Relaxed structures from a DFT study of an adlayer of MoCp on Mo/Si-terminated tetragonal MoSi2(110)

They can include metastable forms and reference structures, such as a clean host or a free molecule. Learned potentials proposed many of the starting structures, and made any amorphous part.

A slab (C10H10Mo38Si72), relaxed in rev-vdW-DF2 with the first 54 atoms held:
130
Lattice="13.6297 0 0 -6.8034 11.8102 0 0 0 27.5" pbc="T T F"
Si 3.422 0.648 6
Si 7.966 0.648 6
Si 12.509 0.648 6
Mo 1.138 1.968 6
Mo 5.681 1.968 6
Mo 10.224 1.968 6
Si -1.147 3.289 6
Si 3.396 3.289 6
Si 7.94 3.289 6
Si 1.154 4.585 6
Si 5.698 4.585 6
Si 10.241 4.585 6
Mo -1.13 5.905 6
Mo 3.413 5.905 6
Mo 7.956 5.905 6
Si -3.415 7.226 6
Si 1.129 7.226 6
Si 5.672 7.226 6
Si -1.113 8.521 6
Si 3.43 8.521 6
Si 7.973 8.521 6
Mo -3.398 9.842 6
Mo 1.145 9.842 6
Mo 5.689 9.842 6
Si -5.683 11.162 6
Si -1.139 11.162 6
Si 3.404 11.162 6
Mo 0 0 8.273
Mo 4.543 0 8.273
Mo 9.086 0 8.273
Si 2.259 1.321 8.273
Si 6.802 1.321 8.273
Si 11.345 1.321 8.273
Si 0.017 2.616 8.273
Si 4.56 2.616 8.273
Si 9.103 2.616 8.273
Mo -2.268 3.937 8.273
Mo 2.275 3.937 8.273
Mo 6.819 3.937 8.273
Si -0.009 5.257 8.273
Si 4.534 5.257 8.273
Si 9.077 5.257 8.273
Si -2.251 6.553 8.273
Si 2.292 6.553 8.273
Si 6.835 6.553 8.273
Mo -4.536 7.873 8.273
Mo 0.008 7.873 8.273
Mo 4.551 7.873 8.273
Si -2.277 9.194 8.273
Si 2.266 9.194 8.273
Si 6.809 9.194 8.273
Si -4.519 10.49 8.273
Si 0.024 10.49 8.273
Si 4.568 10.49 8.273
Mo 5.689 1.963 10.507
Mo 10.208 1.958 10.505
Si -1.167 3.289 10.546
Si 10.21 4.592 10.535
Mo -1.137 5.92 10.543
Mo 3.414 5.899 10.542
Mo 7.956 5.911 10.501
Si 5.684 7.224 10.548
Mo -3.391 9.845 10.511
Mo 1.145 9.823 10.523
Mo 5.705 9.858 10.503
Si -1.12 11.154 10.544
Si 7.963 0.642 10.562
Si 12.508 0.648 10.586
Si 3.434 0.652 10.564
Mo 1.13 1.956 10.556
Si 3.392 3.273 10.57
Si 7.934 3.293 10.566
Si 1.135 4.585 10.609
Si 5.685 4.587 10.579
Si -3.415 7.23 10.569
Si 1.136 7.207 10.611
Si -1.108 8.517 10.585
Si 3.447 8.53 10.556
Si 7.975 8.531 10.552
Si -5.676 11.175 10.586
Si 3.415 11.162 10.553
Mo 6.801 3.941 12.71
Mo 11.26 3.929 12.669
Mo -4.535 7.906 12.709
Mo 4.639 7.928 12.692
Mo -2.198 11.797 12.691
Mo 2.285 11.783 12.7
Mo 0.026 0.036 12.813
Si 6.798 1.343 12.812
Si 11.263 1.325 12.821
Si 9.073 2.573 12.823
Mo 2.224 3.941 12.828
Si 9.015 5.302 12.827
Si -2.302 6.549 12.839
Si 6.865 6.547 12.807
Mo 0.048 7.858 12.822
Si -2.276 9.216 12.809
Si 2.295 9.239 12.81
Si 6.831 9.239 12.778
Si -4.468 10.479 12.81
Si 0.056 10.458 12.807
Si 4.606 10.485 12.792
Si 2.425 1.225 12.89
Si -0.2 2.643 12.856
Si 4.588 2.602 12.854
Si -0.239 5.169 12.924
Si 4.513 5.271 12.909
Si 2.479 6.718 12.875
Mo 1.305 2.34 14.699
Mo 1.351 5.598 14.656
H -0.174 8.383 14.871
H 6.635 11.315 14.854
C 0.29 0.399 15.335
C 0.328 7.505 15.362
H 2.429 8.274 15.664
H -4.408 11.474 15.703
H 12.134 1.714 15.774
H -1.416 6.151 15.834
C 1.612 0.387 15.918
C 1.668 7.534 15.896
C -0.451 1.475 15.957
C -0.372 6.409 15.99
C 1.784 6.46 16.823
C 1.673 1.444 16.868
C 0.412 2.101 16.897
C 0.536 5.78 16.887
H 2.684 6.19 17.371
H 2.549 1.722 17.451
H 0.147 2.937 17.536
H 0.314 4.928 17.518

A slab (C15H15Mo39Si72), relaxed in rev-vdW-DF2 with the first 54 atoms held:
141
Lattice="13.6297 0 0 -6.8034 11.8102 0 0 0 27.5" pbc="T T F"
Si 3.422 0.648 6
Si 7.966 0.648 6
Si 12.509 0.648 6
Mo 1.138 1.968 6
Mo 5.681 1.968 6
Mo 10.224 1.968 6
Si -1.147 3.289 6
Si 3.396 3.289 6
Si 7.94 3.289 6
Si 1.154 4.585 6
Si 5.698 4.585 6
Si 10.241 4.585 6
Mo -1.13 5.905 6
Mo 3.413 5.905 6
Mo 7.956 5.905 6
Si -3.415 7.226 6
Si 1.129 7.226 6
Si 5.672 7.226 6
Si -1.113 8.521 6
Si 3.43 8.521 6
Si 7.973 8.521 6
Mo -3.398 9.842 6
Mo 1.145 9.842 6
Mo 5.689 9.842 6
Si -5.683 11.162 6
Si -1.139 11.162 6
Si 3.404 11.162 6
Mo 0 0 8.273
Mo 4.543 0 8.273
Mo 9.086 0 8.273
Si 2.259 1.321 8.273
Si 6.802 1.321 8.273
Si 11.345 1.321 8.273
Si 0.017 2.616 8.273
Si 4.56 2.616 8.273
Si 9.103 2.616 8.273
Mo -2.268 3.937 8.273
Mo 2.275 3.937 8.273
Mo 6.819 3.937 8.273
Si -0.009 5.257 8.273
Si 4.534 5.257 8.273
Si 9.077 5.257 8.273
Si -2.251 6.553 8.273
Si 2.292 6.553 8.273
Si 6.835 6.553 8.273
Mo -4.536 7.873 8.273
Mo 0.008 7.873 8.273
Mo 4.551 7.873 8.273
Si -2.277 9.194 8.273
Si 2.266 9.194 8.273
Si 6.809 9.194 8.273
Si -4.519 10.49 8.273
Si 0.024 10.49 8.273
Si 4.568 10.49 8.273
Si 7.947 0.627 10.547
Mo 1.135 1.959 10.54
Mo 5.685 1.977 10.521
Mo 10.221 1.963 10.549
Si 3.408 3.295 10.545
Mo 3.426 5.913 10.499
Mo 7.95 5.898 10.541
Si 7.972 8.534 10.545
Mo 1.135 9.824 10.495
Mo -3.397 9.857 10.499
Mo 5.693 9.851 10.522
Si 3.396 11.136 10.549
Si 3.417 0.655 10.559
Si 12.501 0.659 10.608
Si -1.126 3.284 10.569
Si 7.952 3.289 10.605
Si 1.155 4.59 10.568
Si 5.707 4.584 10.577
Si 10.226 4.601 10.571
Mo -1.135 5.897 10.552
Si -3.411 7.228 10.569
Si 1.133 7.221 10.558
Si 5.681 7.225 10.56
Si -1.12 8.523 10.558
Si 3.426 8.514 10.557
Si -5.688 11.17 10.577
Si -1.144 11.155 10.557
Mo 4.528 0.007 12.706
Mo 2.335 3.971 12.684
Mo -4.535 7.941 12.685
Mo 0.007 7.871 12.691
Mo 4.565 7.865 12.707
Mo 2.222 11.705 12.677
Mo 13.594 0.009 12.81
Si 2.273 1.346 12.82
Si 6.749 1.273 12.802
Si 4.574 2.615 12.799
Mo 6.843 3.91 12.809
Mo 11.346 3.909 12.797
Si 4.546 5.273 12.783
Si 2.326 6.556 12.799
Si 6.853 6.577 12.823
Si 2.238 9.149 12.807
Si -2.291 9.225 12.798
Si 6.801 9.205 12.799
Si 0 10.442 12.808
Si 4.553 10.423 12.807
Si -4.513 10.507 12.783
Si 11.199 1.147 12.881
Si 9.019 2.404 12.864
Si 0.044 5.295 12.911
Si -2.246 6.621 12.907
Si 0.195 2.744 12.96
Si 9.101 5.476 12.979
Mo 9.459 3.846 14.749
Mo 12.257 2.257 14.75
H 6.249 3.934 14.815
H 7.094 11.307 14.814
Mo -1.598 5.115 14.929
C 13.371 0.342 15.34
C 7.243 3.866 15.34
H 7.488 1.645 15.622
H 0.905 6.853 15.661
H -1.47 8.152 15.678
H 4.513 11.292 15.679
H 1.445 1.747 15.796
C 12.061 0.234 15.926
C 7.784 2.655 15.895
H 7.643 6.026 15.852
C 0.419 1.439 15.986
C 7.874 4.975 16.014
C -0.018 6.499 16.116
C -1.265 7.182 16.126
C -0.175 5.28 16.83
C -2.197 6.389 16.849
C 11.945 1.252 16.909
C 8.73 3.019 16.886
C -0.469 1.983 16.953
C 8.781 4.436 16.969
H 0.618 4.561 17.007
H -3.227 6.671 17.043
C -1.524 5.212 17.292
H 11.078 1.427 17.536
H 9.304 2.326 17.492
H -0.25 2.795 17.637
H 9.384 5 17.67
H -1.956 4.413 17.889

A slab (C15H15Mo39Si72), relaxed in rev-vdW-DF2 with the first 54 atoms held:
141
Lattice="13.6297 0 0 -6.8034 11.8102 0 0 0 27.5" pbc="T T F"
Si 3.422 0.648 6
Si 7.966 0.648 6
Si 12.509 0.648 6
Mo 1.138 1.968 6
Mo 5.681 1.968 6
Mo 10.224 1.968 6
Si -1.147 3.289 6
Si 3.396 3.289 6
Si 7.94 3.289 6
Si 1.154 4.585 6
Si 5.698 4.585 6
Si 10.241 4.585 6
Mo -1.13 5.905 6
Mo 3.413 5.905 6
Mo 7.956 5.905 6
Si -3.415 7.226 6
Si 1.129 7.226 6
Si 5.672 7.226 6
Si -1.113 8.521 6
Si 3.43 8.521 6
Si 7.973 8.521 6
Mo -3.398 9.842 6
Mo 1.145 9.842 6
Mo 5.689 9.842 6
Si -5.683 11.162 6
Si -1.139 11.162 6
Si 3.404 11.162 6
Mo 0 0 8.273
Mo 4.543 0 8.273
Mo 9.086 0 8.273
Si 2.259 1.321 8.273
Si 6.802 1.321 8.273
Si 11.345 1.321 8.273
Si 0.017 2.616 8.273
Si 4.56 2.616 8.273
Si 9.103 2.616 8.273
Mo -2.268 3.937 8.273
Mo 2.275 3.937 8.273
Mo 6.819 3.937 8.273
Si -0.009 5.257 8.273
Si 4.534 5.257 8.273
Si 9.077 5.257 8.273
Si -2.251 6.553 8.273
Si 2.292 6.553 8.273
Si 6.835 6.553 8.273
Mo -4.536 7.873 8.273
Mo 0.008 7.873 8.273
Mo 4.551 7.873 8.273
Si -2.277 9.194 8.273
Si 2.266 9.194 8.273
Si 6.809 9.194 8.273
Si -4.519 10.49 8.273
Si 0.024 10.49 8.273
Si 4.568 10.49 8.273
Si 7.948 0.629 10.54
Mo 1.132 1.961 10.544
Mo 5.69 1.976 10.516
Si 3.422 3.287 10.529
Si 1.164 4.585 10.55
Mo 3.429 5.912 10.497
Mo 7.953 5.896 10.544
Si 3.422 8.514 10.546
Si 7.959 8.542 10.529
Mo 1.128 9.812 10.495
Mo -3.4 9.859 10.497
Mo 5.691 9.853 10.516
Si 3.396 11.137 10.54
Si -1.143 11.152 10.546
Si 3.419 0.654 10.555
Si 12.498 0.665 10.616
Mo 10.227 1.972 10.565
Si -1.139 3.299 10.602
Si 7.96 3.287 10.617
Si 5.708 4.582 10.576
Si 10.246 4.596 10.602
Mo -1.122 5.919 10.554
Si -3.418 7.233 10.551
Si 1.129 7.218 10.577
Si 5.679 7.226 10.554
Si -1.12 8.518 10.577
Si -5.69 11.17 10.576
Mo 2.369 3.943 12.66
Mo 4.552 7.868 12.692
Mo -4.577 7.957 12.66
Mo 2.204 11.674 12.661
Mo -2.266 11.809 12.693
Mo 13.591 0.009 12.814
Si 2.297 1.328 12.826
Si 6.747 1.261 12.812
Si 4.591 2.594 12.797
Mo 6.846 3.906 12.815
Si 4.55 5.271 12.792
Si 2.354 6.542 12.806
Si 6.821 6.589 12.825
Mo -0.018 7.833 12.788
Si 2.242 9.142 12.78
Si -2.318 9.241 12.807
Si 6.775 9.211 12.798
Si -0.009 10.443 12.779
Si 4.544 10.412 12.811
Si -4.514 10.51 12.791
Si 11.172 1.093 12.902
Si 8.995 2.352 12.908
Mo 11.343 3.904 12.929
Si 0.191 5.233 12.874
Si -2.374 6.712 12.88
Si 0.265 2.69 12.982
Si 9.016 5.508 12.976
Mo 12.275 2.241 14.696
Mo 9.438 3.889 14.696
Mo -1.34 5.532 14.726
H 6.247 3.881 14.825
H 0.249 8.333 14.818
H 7.094 11.303 14.823
C 13.379 0.36 15.324
C 7.257 3.889 15.325
C -0.245 7.448 15.305
H 7.591 1.689 15.72
H 1.515 6.082 15.695
H 7.575 6.086 15.743
H -2.316 8.249 15.739
H 4.512 11.326 15.686
H 1.469 1.756 15.775
C 12.06 0.277 15.907
C 7.863 2.722 15.925
C 7.85 5.054 15.942
C 0.484 6.354 15.909
C -1.548 7.503 15.931
C 0.438 1.462 15.958
C 11.953 1.314 16.872
C -0.453 2.036 16.904
C 8.809 3.178 16.884
C 8.8 4.599 16.893
C -0.361 5.766 16.887
C -1.599 6.465 16.902
H 11.087 1.508 17.496
H 9.422 2.546 17.518
H -0.235 2.88 17.549
H -0.102 4.924 17.521
H 9.412 5.231 17.528
H -2.441 6.246 17.55

A slab (C15H15Mo39Si72), relaxed in rev-vdW-DF2 with the first 54 atoms held:
141
Lattice="13.6297 0 0 -6.8034 11.8102 0 0 0 27.5" pbc="T T F"
Si 3.422 0.648 6
Si 7.966 0.648 6
Si 12.509 0.648 6
Mo 1.138 1.968 6
Mo 5.681 1.968 6
Mo 10.224 1.968 6
Si -1.147 3.289 6
Si 3.396 3.289 6
Si 7.94 3.289 6
Si 1.154 4.585 6
Si 5.698 4.585 6
Si 10.241 4.585 6
Mo -1.13 5.905 6
Mo 3.413 5.905 6
Mo 7.956 5.905 6
Si -3.415 7.226 6
Si 1.129 7.226 6
Si 5.672 7.226 6
Si -1.113 8.521 6
Si 3.43 8.521 6
Si 7.973 8.521 6
Mo -3.398 9.842 6
Mo 1.145 9.842 6
Mo 5.689 9.842 6
Si -5.683 11.162 6
Si -1.139 11.162 6
Si 3.404 11.162 6
Mo 0 0 8.273
Mo 4.543 0 8.273
Mo 9.086 0 8.273
Si 2.259 1.321 8.273
Si 6.802 1.321 8.273
Si 11.345 1.321 8.273
Si 0.017 2.616 8.273
Si 4.56 2.616 8.273
Si 9.103 2.616 8.273
Mo -2.268 3.937 8.273
Mo 2.275 3.937 8.273
Mo 6.819 3.937 8.273
Si -0.009 5.257 8.273
Si 4.534 5.257 8.273
Si 9.077 5.257 8.273
Si -2.251 6.553 8.273
Si 2.292 6.553 8.273
Si 6.835 6.553 8.273
Mo -4.536 7.873 8.273
Mo 0.008 7.873 8.273
Mo 4.551 7.873 8.273
Si -2.277 9.194 8.273
Si 2.266 9.194 8.273
Si 6.809 9.194 8.273
Si -4.519 10.49 8.273
Si 0.024 10.49 8.273
Si 4.568 10.49 8.273
Mo 5.687 1.975 10.54
Mo 10.211 1.96 10.498
Si 10.229 4.58 10.546
Mo -1.128 5.915 10.541
Mo 3.417 5.91 10.549
Mo 7.951 5.896 10.523
Si 5.69 7.245 10.55
Si 3.438 8.548 10.547
Mo -3.399 9.827 10.499
Mo 1.14 9.834 10.52
Mo 5.699 9.859 10.495
Si -1.139 11.149 10.545
Si 3.417 0.645 10.569
Si 7.957 0.649 10.558
Si 12.504 0.653 10.558
Mo 1.142 1.976 10.552
Si -1.148 3.285 10.568
Si 3.411 3.274 10.568
Si 7.929 3.291 10.577
Si 1.132 4.59 10.571
Si 5.684 4.587 10.61
Si -3.41 7.218 10.56
Si 1.134 7.215 10.604
Si -1.109 8.514 10.577
Si 7.977 8.528 10.557
Si -5.676 11.161 10.559
Si 3.408 11.17 10.557
Mo 0.002 0.002 12.691
Mo 9.073 0.01 12.705
Mo 11.302 3.903 12.685
Mo -4.522 7.866 12.707
Mo 4.61 7.979 12.678
Mo -2.261 11.742 12.684
Si 6.787 1.294 12.819
Si 11.311 1.317 12.797
Si 9.091 2.603 12.783
Mo 2.291 3.963 12.797
Mo 6.792 3.962 12.811
Si 9.062 5.259 12.8
Si -2.262 6.526 12.825
Si 6.884 6.598 12.809
Mo 0.043 7.867 12.809
Si -2.285 9.176 12.784
Si 6.834 9.241 12.807
Si 2.281 9.265 12.8
Si -4.505 10.46 12.8
Si 0.032 10.479 12.799
Si 4.597 10.534 12.809
Si 2.252 1.259 12.914
Si 4.538 2.4 12.949
Si -0.043 2.577 12.902
Si 4.609 5.471 12.89
Si 2.432 6.734 12.856
Si -0.188 5.127 12.99
Mo 1.413 5.639 14.749
Mo 4.172 3.987 14.751
H 7.381 3.954 14.821
H -0.272 8.371 14.816
Mo 1.569 2.776 14.927
C 6.386 3.976 15.346
C 0.29 7.55 15.341
H 2.337 8.454 15.601
H 12.597 1.206 15.672
H 6.094 6.181 15.708
H -5.559 11.552 15.656
H 6.026 1.793 15.776
C 5.818 5.156 15.943
H -1.371 6.122 15.874
C 1.614 7.693 15.884
C 5.776 2.832 15.977
C -0.345 6.45 16.026
C 1.113 0.722 16.111
C -0.083 1.49 16.121
C 2.108 1.444 16.826
C 0.165 2.686 16.847
C 4.856 3.315 16.947
C 4.878 4.734 16.919
C 1.784 6.696 16.877
H 3.12 1.094 17.002
H -0.578 3.453 17.043
C 0.586 5.941 16.975
C 1.521 2.659 17.29
H 2.678 6.552 17.474
H 4.261 2.709 17.62
H 4.288 5.386 17.554
H 0.407 5.141 17.683
H 2.015 3.419 17.889

A slab (C20H20Mo40Si72), relaxed in rev-vdW-DF2 with the first 54 atoms held:
152
Lattice="13.6297 0 0 -6.8034 11.8102 0 0 0 27.5" pbc="T T F"
Si 3.422 0.648 6
Si 7.966 0.648 6
Si 12.509 0.648 6
Mo 1.138 1.968 6
Mo 5.681 1.968 6
Mo 10.224 1.968 6
Si -1.147 3.289 6
Si 3.396 3.289 6
Si 7.94 3.289 6
Si 1.154 4.585 6
Si 5.698 4.585 6
Si 10.241 4.585 6
Mo -1.13 5.905 6
Mo 3.413 5.905 6
Mo 7.956 5.905 6
Si -3.415 7.226 6
Si 1.129 7.226 6
Si 5.672 7.226 6
Si -1.113 8.521 6
Si 3.43 8.521 6
Si 7.973 8.521 6
Mo -3.398 9.842 6
Mo 1.145 9.842 6
Mo 5.689 9.842 6
Si -5.683 11.162 6
Si -1.139 11.162 6
Si 3.404 11.162 6
Mo 0 0 8.273
Mo 4.543 0 8.273
Mo 9.086 0 8.273
Si 2.259 1.321 8.273
Si 6.802 1.321 8.273
Si 11.345 1.321 8.273
Si 0.017 2.616 8.273
Si 4.56 2.616 8.273
Si 9.103 2.616 8.273
Mo -2.268 3.937 8.273
Mo 2.275 3.937 8.273
Mo 6.819 3.937 8.273
Si -0.009 5.257 8.273
Si 4.534 5.257 8.273
Si 9.077 5.257 8.273
Si -2.251 6.553 8.273
Si 2.292 6.553 8.273
Si 6.835 6.553 8.273
Mo -4.536 7.873 8.273
Mo 0.008 7.873 8.273
Mo 4.551 7.873 8.273
Si -2.277 9.194 8.273
Si 2.266 9.194 8.273
Si 6.809 9.194 8.273
Si -4.519 10.49 8.273
Si 0.024 10.49 8.273
Si 4.568 10.49 8.273
Si 3.444 0.634 10.534
Mo 1.149 1.965 10.52
Mo 5.697 1.971 10.534
Mo 10.205 1.959 10.518
Si 1.137 4.579 10.543
Si 10.217 4.585 10.535
Mo -1.145 5.901 10.508
Mo 3.403 5.892 10.546
Mo 7.946 5.9 10.52
Si 5.674 7.244 10.541
Mo -3.395 9.825 10.495
Mo 5.701 9.865 10.517
Si -1.118 11.141 10.549
Si 7.961 0.643 10.586
Si 12.529 0.682 10.571
Si -1.141 3.284 10.562
Si 3.427 3.251 10.553
Si 7.932 3.292 10.584
Si 5.693 4.571 10.595
Si -3.419 7.224 10.557
Si 1.138 7.204 10.609
Si -1.111 8.51 10.572
Si 3.416 8.538 10.598
Si 7.966 8.536 10.559
Mo 1.151 9.84 10.552
Si -5.672 11.16 10.562
Si 3.398 11.164 10.568
Mo 0.077 0.083 12.742
Si 2.354 1.211 12.743
Mo 2.301 3.92 12.727
Mo 11.303 3.934 12.671
Mo 9.081 7.879 12.694
Mo 4.56 7.99 12.742
Si 4.715 10.742 12.726
Mo -2.234 11.749 12.668
Mo 9.13 0.005 12.812
Si 6.78 1.33 12.817
Si 11.355 1.416 12.795
Si 9.089 2.611 12.798
Mo 6.798 3.973 12.809
Si -0.17 5.196 12.761
Si 9.06 5.275 12.809
Si 4.641 5.456 12.768
Si -2.313 6.547 12.817
Si 6.867 6.614 12.798
Mo -0.016 7.803 12.754
Si -2.285 9.169 12.809
Si 0.017 10.447 12.846
Si -4.492 10.451 12.787
Si 2.111 9.091 12.942
Si 6.81 9.228 12.885
Si -0.05 2.682 13.03
Si 2.42 6.572 13.063
Si 4.512 2.388 13.16
Mo 3.78 9.674 14.599
Mo 4.08 4.184 14.739
Mo 1.709 2.34 14.829
Mo 1.226 5.159 14.78
H 8.811 0.467 14.875
H 7.252 4.01 14.937
H -0.025 8.013 15.171
H 6.724 11.6 15.207
C 2.635 11.482 15.359
H 11.444 0.667 15.48
C 6.276 4.166 15.457
H 6.055 6.409 15.481
H -4.237 11.253 15.496
C 0.583 0.471 15.727
H -1.662 5.904 15.654
C 0.24 7.09 15.711
C 5.733 5.435 15.844
C 3.994 11.664 15.794
C 1.979 0.251 15.927
C -0.639 6.007 16.007
H 1.074 9.98 16.001
H 5.778 2.079 16.145
C 2.1 10.335 16.057
C 5.571 3.146 16.19
C 1.495 6.828 16.35
H 2.381 7.452 16.282
C 0.21 1.636 16.477
H -0.791 2.052 16.556
C 4.299 10.631 16.724
C 2.464 1.255 16.803
C 4.71 5.201 16.799
C 0.048 5.104 16.862
C 3.137 9.829 16.898
C 4.615 3.801 17.023
C 1.357 5.61 17.084
H 3.489 1.332 17.151
C 1.376 2.106 17.152
H 5.26 10.477 17.21
H -0.375 4.197 17.281
H 4.113 5.975 17.274
H 3.056 8.984 17.577
H 3.938 3.321 17.723
H 2.118 5.149 17.705
H 1.421 2.948 17.836

A slab (C20H20Mo40Si72), relaxed in rev-vdW-DF2 with the first 54 atoms held:
152
Lattice="13.6297 0 0 -6.8034 11.8102 0 0 0 27.5" pbc="T T F"
Si 3.422 0.648 6
Si 7.966 0.648 6
Si 12.509 0.648 6
Mo 1.138 1.968 6
Mo 5.681 1.968 6
Mo 10.224 1.968 6
Si -1.147 3.289 6
Si 3.396 3.289 6
Si 7.94 3.289 6
Si 1.154 4.585 6
Si 5.698 4.585 6
Si 10.241 4.585 6
Mo -1.13 5.905 6
Mo 3.413 5.905 6
Mo 7.956 5.905 6
Si -3.415 7.226 6
Si 1.129 7.226 6
Si 5.672 7.226 6
Si -1.113 8.521 6
Si 3.43 8.521 6
Si 7.973 8.521 6
Mo -3.398 9.842 6
Mo 1.145 9.842 6
Mo 5.689 9.842 6
Si -5.683 11.162 6
Si -1.139 11.162 6
Si 3.404 11.162 6
Mo 0 0 8.273
Mo 4.543 0 8.273
Mo 9.086 0 8.273
Si 2.259 1.321 8.273
Si 6.802 1.321 8.273
Si 11.345 1.321 8.273
Si 0.017 2.616 8.273
Si 4.56 2.616 8.273
Si 9.103 2.616 8.273
Mo -2.268 3.937 8.273
Mo 2.275 3.937 8.273
Mo 6.819 3.937 8.273
Si -0.009 5.257 8.273
Si 4.534 5.257 8.273
Si 9.077 5.257 8.273
Si -2.251 6.553 8.273
Si 2.292 6.553 8.273
Si 6.835 6.553 8.273
Mo -4.536 7.873 8.273
Mo 0.008 7.873 8.273
Mo 4.551 7.873 8.273
Si -2.277 9.194 8.273
Si 2.266 9.194 8.273
Si 6.809 9.194 8.273
Si -4.519 10.49 8.273
Si 0.024 10.49 8.273
Si 4.568 10.49 8.273
Si 3.408 0.673 10.522
Mo 1.136 1.959 10.534
Mo 5.694 1.997 10.511
Mo 10.226 1.961 10.539
Mo -1.129 5.887 10.537
Mo 3.425 5.917 10.503
Mo 7.948 5.892 10.53
Si -1.086 8.515 10.516
Mo 1.125 9.822 10.527
Mo 5.702 9.845 10.519
Mo -3.398 9.872 10.512
Si 3.392 11.136 10.547
Si 7.945 0.63 10.552
Si 12.52 0.645 10.592
Si -1.115 3.273 10.57
Si 3.412 3.297 10.552
Si 7.963 3.284 10.604
Si 1.157 4.582 10.559
Si 5.709 4.59 10.575
Si 10.227 4.591 10.554
Si -3.419 7.21 10.552
Si 1.131 7.218 10.575
Si 5.681 7.226 10.556
Si 3.419 8.52 10.571
Si 7.979 8.535 10.558
Si -5.669 11.166 10.603
Si -1.125 11.161 10.605
Si -2.298 8.935 12.579
Mo 4.56 0.067 12.749
Mo 2.326 3.975 12.679
Mo -0.049 7.841 12.739
Mo -4.532 7.918 12.706
Mo 4.574 7.862 12.703
Mo 2.223 11.716 12.685
Si 11.227 1.111 12.79
Si 6.787 1.316 12.778
Si 2.268 1.364 12.803
Si 4.593 2.638 12.799
Mo 6.862 3.923 12.805
Mo 11.341 3.889 12.761
Si 4.549 5.262 12.785
Si 2.333 6.567 12.798
Si 6.841 6.585 12.818
Si 6.831 9.203 12.807
Si 4.556 10.406 12.777
Mo 6.811 11.804 12.815
Si 9.066 2.403 12.928
Si 0.076 5.282 12.86
Si 9.091 5.44 12.866
Si -2.249 6.483 12.943
Si 2.204 9.154 12.872
Si -4.45 10.483 12.952
Si 0.188 2.75 13.076
Si 0.028 10.466 13.092
Mo -2.162 10.208 14.587
Mo 9.508 3.948 14.746
Mo 12.137 2.149 14.753
H 7.084 11.28 14.816
H 6.318 3.954 14.851
Mo -1.404 4.934 14.929
C 13.258 0.234 15.354
C 7.31 3.981 15.38
H 4.434 11.058 15.429
H -0.55 7.828 15.555
H 4.524 1.273 15.667
H 1.416 5.985 15.681
H 7.649 6.189 15.68
C 11.91 0.02 15.794
H 7.656 1.805 15.841
C 7.912 5.166 15.936
C 4.596 0.242 16.001
C 7.917 2.843 16.021
C 0.17 1.325 16.128
H 1.187 1.705 16.058
C 0.429 5.9 16.13
C -0.604 6.87 16.07
H 0.016 11.684 16.117
C -0.999 11.328 16.271
H -4.354 11.439 16.285
C -3.298 11.194 16.358
C 11.621 0.972 16.8
C -1.734 6.364 16.777
C -0.044 4.802 16.895
C 8.866 4.753 16.904
H -2.682 6.881 16.898
C -2.759 9.983 16.901
C -1.349 10.069 16.85
C -0.849 1.759 17.026
C 8.872 3.334 16.955
H 0.551 3.93 17.146
H -0.648 9.305 17.175
H 10.673 1.058 17.322
C -1.38 5.086 17.301
H -3.342 9.138 17.258
H 9.476 5.412 17.512
H 9.498 2.731 17.606
H -0.758 2.524 17.788
H -2.015 4.447 17.908
